Relaxed crystal structures

Na3BiS4 (P-421c), relaxed in r2SCAN+rVV10:
{"group": "P-42_1c", "cell": {"a": 7.104, "c": 7.354}, "sites": [["Na", "4d", 0, 0.5, 0.4287], ["Na", "2a", 0, 0, 0], ["Bi", "2b", 0, 0, 0.5], ["S", "8e", 0.2796, 0.3189, 0.1873]]}

Rb3SbTe4 (P1), relaxed in r2SCAN+rVV10:
{"group": "P1", "cell": {"a": 7.125, "b": 7.158, "c": 7.104, "alpha": 86.08, "beta": 93.7, "gamma": 108.91}, "sites": [["Rb", "1a", 0.54, 0.54, 0], ["Rb", "1a", 0.5299, 0.1033, 0.5905], ["Rb", "1a", 0.0965, 0.5402, 0.3883], ["Sb", "1a", 0.0032, -0.0173, 0.0147], ["Te", "1a", 0.0022, 0.3589, 0.9026], ["Te", "1a", 0.3952, 0.0079, 0.0795], ["Te", "1a", 0.948, 0.9774, 0.4169], ["Te", "1a", 0.6353, 0.6434, 0.5013]]}

Cs3SbTe4 (P1), relaxed in r2SCAN+rVV10:
{"group": "P1", "cell": {"a": 7.186, "b": 7.301, "c": 7.435, "alpha": 87.1, "beta": 91.46, "gamma": 106.33}, "sites": [["Cs", "1a", 0.54, 0.54, 0], ["Cs", "1a", 0.485, 0.1165, 0.6005], ["Cs", "1a", 0.0831, 0.5331, 0.3731], ["Sb", "1a", -0.0008, 0.9785, 0.014], ["Te", "1a", -0.005, 0.3379, 0.8847], ["Te", "1a", 0.3805, 0.0035, 0.0964], ["Te", "1a", 0.9157, 0.9803, 0.3967], ["Te", "1a", 0.625, 0.662, 0.4996]]}

Na3BiS4 (P63/mmc), relaxed in r2SCAN+rVV10:
{"group": "P6_3/mmc", "cell": {"a": 4.21, "c": 23.238}, "sites": [["Bi", "2a", 0, 0, 0], ["S", "4f", "1/3", "2/3", 0.0661], ["Na", "4f", "1/3", "2/3", 0.6392], ["S", "4e", 0, 0, 0.2035], ["Na", "2c", "1/3", "2/3", 0.25]]}

Li3BiS4 (P63/mmc), relaxed in r2SCAN+rVV10:
{"group": "P6_3/mmc", "cell": {"a": 3.945, "c": 22.106}, "sites": [["Bi", "2a", 0, 0, 0], ["S", "4f", "1/3", "2/3", 0.0751], ["Li", "4f", "1/3", "2/3", 0.6455], ["S", "4e", 0, 0, 0.2014], ["Li", "2c", "1/3", "2/3", 0.25]]}

Li3BiHS4 (P-6m2), relaxed in r2SCAN+rVV10:
{"group": "P-6m2", "cell": {"a": 3.955, "c": 23.247}, "sites": [["Li", "1a", 0, 0, 0], ["Li", "1d", "1/3", "2/3", 0.5], ["Li", "2g", 0, 0, 0.3864], ["Li", "2h", "1/3", "2/3", 0.0993], ["Bi", "2i", "2/3", "1/3", 0.2375], ["H", "2i", "2/3", "1/3", 0.3779], ["S", "2g", 0, 0, 0.1662], ["S", "2h", "1/3", "2/3", 0.3087], ["S", "2i", "2/3", "1/3", 0.0462], ["S", "2i", "2/3", "1/3", 0.4361]]}

K3AsSe4 (R3c), relaxed in r2SCAN+rVV10:
{"group": "R3c", "cell": {"a": 11.391, "c": 13.032}, "sites": [["K", "18b", 0.0083, 0.4649, 0], ["As", "6a", 0, 0, 0.0087], ["Se", "6a", 0, 0, 0.3303], ["Se", "18b", 0.1103, 0.5336, 0.7346]]}

Cs3SbTe4 (P1), relaxed in r2SCAN+rVV10:
{"group": "P1", "cell": {"a": 7.531, "b": 8.57, "c": 7.728, "alpha": 126.24, "beta": 97.03, "gamma": 66.89}, "sites": [["Cs", "1a", 0.52, 0.96, 0.439], ["Cs", "1a", 0.9409, 0.3851, 0.9105], ["Cs", "1a", 0.1703, 0.6004, 0.5607], ["Sb", "1a", 0.6351, 0.1413, -0.0073], ["Te", "1a", 0.4019, 0.4987, 0.0084], ["Te", "1a", 1.0179, 0.9273, 0.2789], ["Te", "1a", 0.3604, 0.011, 0], ["Te", "1a", -0.2676, 0.3377, 0.4134]]}

Rb3SbTe4 (P1), relaxed in r2SCAN+rVV10:
{"group": "P1", "cell": {"a": 7.267, "b": 8.198, "c": 6.673, "alpha": 122.65, "beta": 93.51, "gamma": 76.8}, "sites": [["Rb", "1a", 0.52, 0.96, 0.439], ["Rb", "1a", 0.057, 0.4204, 0.9086], ["Rb", "1a", 0.1947, 0.7533, 0.7056], ["Sb", "1a", 0.8073, 0.2297, 0.1944], ["Te", "1a", 0.5556, 0.468, 0.8905], ["Te", "1a", 0.9932, 0.97, 0.3328], ["Te", "1a", 0.4318, 0.2038, 0.1147], ["Te", "1a", 0.7122, 0.602, 0.6387]]}

Cs3BiTe4 (P1), relaxed in r2SCAN+rVV10:
{"group": "P1", "cell": {"a": 7.675, "b": 8.584, "c": 6.633, "alpha": 121.57, "beta": 90.84, "gamma": 76.8}, "sites": [["Cs", "1a", 0.52, 0.96, 0.439], ["Cs", "1a", 0.0598, 0.4257, 0.8965], ["Cs", "1a", 0.1942, 0.7496, 0.6768], ["Bi", "1a", 0.7884, 0.2461, 0.1968], ["Te", "1a", 0.5502, 0.4636, 0.9089], ["Te", "1a", 0.9844, 0.9843, 0.3272], ["Te", "1a", 0.421, 0.2265, 0.1354], ["Te", "1a", 0.6971, 0.6071, 0.659]]}
